Relaxed structures: P63/mmc Re(0001) on P63/mmc InSe(0001)

9 cells of Re(0001) on 4 of InSe(0001), with [2-1-10] along [11-20]; the film is strained by −2.4% and −2.4% in the plane and +1.4% along its normal. The learned potential PET-MAD placed the film on the substrate, for up to three pairs of terminations. DFT then relaxed up to 6 Å on each side of the interface, with the rest of the substrate held and the rest of the film rigid, and the same atoms of each slab alone.

The interface (In24Re54Se24), relaxed in r2SCAN+rVV10:
102
Lattice="8.0513 0 0 -4.0256 6.9726 0 0 0 50.4" pbc="T T F"
Se 0.006 2.33 7.224
Se 4.032 2.33 7.224
Se -2.006 5.816 7.224
Se 2.019 5.816 7.224
In 2.019 1.17 8.493
In 6.044 1.17 8.493
In 0.006 4.656 8.493
In 4.032 4.656 8.493
In 2.013 1.162 11.291
In 6.038 1.162 11.291
In 0 4.648 11.291
In 4.026 4.648 11.291
Se 0 2.324 12.559
Se 4.026 2.324 12.559
Se -2.013 5.81 12.559
Se 2.013 5.81 12.559
Se 2.013 1.162 15.688
Se 6.038 1.162 15.688
Se 0 4.648 15.688
Se 4.026 4.648 15.688
In 0 2.324 16.956
In 4.026 2.324 16.956
In -2.013 5.81 16.956
In 2.013 5.81 16.956
In 0 2.324 19.747
In 4.026 2.324 19.747
In -2.013 5.81 19.747
In 2.013 5.81 19.747
Se 2.013 1.162 21.014
Se 6.038 1.162 21.014
Se 0 4.648 21.014
Se 4.026 4.648 21.014
Se 0 2.324 24.143
Se 4.026 2.324 24.143
Se -2.013 5.81 24.143
Se 2.013 5.81 24.143
In 2.011 1.165 25.395
In 6.035 1.164 25.406
In 4.022 4.649 25.395
In -0.005 4.652 25.411
In 6.122 1.101 28.227
In 2.089 1.201 28.212
In 0.22 4.506 28.222
In 4.011 4.539 28.21
Se -1.912 5.733 29.377
Se 0.044 2.216 29.733
Se 4.149 2.237 29.714
Se 2.113 5.806 29.733
Re -1.932 5.743 31.965
Re 0.745 1.096 32.077
Re 3.436 1.098 32.078
Re -0.596 3.415 32.08
Re 4.774 3.416 32.077
Re 0.751 5.749 32.079
Re 3.43 5.747 32.076
Re 6.117 1.095 32.157
Re 2.084 3.424 32.155
Re -0.585 1.872 34.218
Re 2.089 1.86 34.215
Re 4.765 1.876 34.221
Re -1.936 4.206 34.192
Re 0.743 4.198 34.215
Re 3.44 4.2 34.215
Re -3.263 6.511 34.189
Re -0.604 6.514 34.192
Re 2.093 6.51 34.217
Re 0.751 1.089 36.543
Re 3.439 1.089 36.539
Re 6.121 1.093 36.546
Re -0.588 3.417 36.545
Re 2.099 3.415 36.531
Re 4.784 3.418 36.539
Re 0.754 5.741 36.545
Re 3.439 5.745 36.543
Re -1.931 5.742 36.55
Re -0.57 1.857 38.745
Re 2.113 1.857 38.745
Re 4.797 1.857 38.745
Re -1.912 4.181 38.745
Re 0.772 4.181 38.745
Re 3.455 4.181 38.745
Re -3.254 6.506 38.745
Re -0.57 6.506 38.745
Re 2.113 6.506 38.745
Re 0.771 1.083 41.02
Re 3.455 1.083 41.02
Re 6.139 1.083 41.02
Re -0.571 3.407 41.02
Re 2.113 3.407 41.02
Re 4.797 3.407 41.02
Re -1.912 5.731 41.02
Re 0.771 5.731 41.02
Re 3.455 5.731 41.02
Re -0.571 1.857 43.199
Re 2.113 1.857 43.199
Re 4.797 1.857 43.199
Re -1.912 4.181 43.199
Re 0.771 4.181 43.199
Re 3.455 4.181 43.199
Re -3.254 6.505 43.199
Re -0.571 6.505 43.199
Re 2.113 6.505 43.199

The strained slab of P63/mmc Re(0001) alone (Re54), relaxed in r2SCAN+rVV10:
54
Lattice="8.0513 0 0 -4.0256 6.9726 0 0 0 25.6" pbc="T T F"
Re 0.722 1.108 7.253
Re 3.405 1.108 7.253
Re 6.089 1.108 7.253
Re -0.62 3.432 7.253
Re 2.063 3.432 7.253
Re 4.747 3.432 7.253
Re -1.962 5.756 7.253
Re 0.722 5.756 7.253
Re 3.405 5.757 7.253
Re -0.607 1.875 9.39
Re 2.077 1.875 9.39
Re 4.761 1.875 9.39
Re -1.949 4.199 9.39
Re 0.735 4.199 9.39
Re 3.419 4.199 9.39
Re -3.291 6.523 9.39
Re -0.607 6.523 9.39
Re 2.077 6.523 9.39
Re 0.72 1.109 11.718
Re 3.404 1.109 11.718
Re 6.088 1.109 11.718
Re -0.622 3.433 11.718
Re 2.062 3.433 11.718
Re 4.746 3.433 11.718
Re -1.964 5.758 11.718
Re 0.72 5.758 11.718
Re 3.404 5.758 11.718
Re -0.595 1.868 13.926
Re 2.089 1.868 13.926
Re 4.773 1.868 13.926
Re -1.936 4.192 13.926
Re 0.747 4.192 13.926
Re 3.431 4.192 13.926
Re -3.278 6.517 13.926
Re -0.595 6.517 13.926
Re 2.089 6.517 13.926
Re 0.747 1.094 16.201
Re 3.431 1.094 16.201
Re 6.115 1.094 16.201
Re -0.595 3.418 16.201
Re 2.089 3.418 16.201
Re 4.773 3.418 16.201
Re -1.936 5.742 16.201
Re 0.747 5.742 16.201
Re 3.431 5.742 16.201
Re -0.595 1.868 18.38
Re 2.089 1.868 18.38
Re 4.773 1.868 18.38
Re -1.936 4.192 18.38
Re 0.747 4.192 18.38
Re 3.431 4.192 18.38
Re -3.278 6.517 18.38
Re -0.595 6.517 18.38
Re 2.089 6.517 18.38
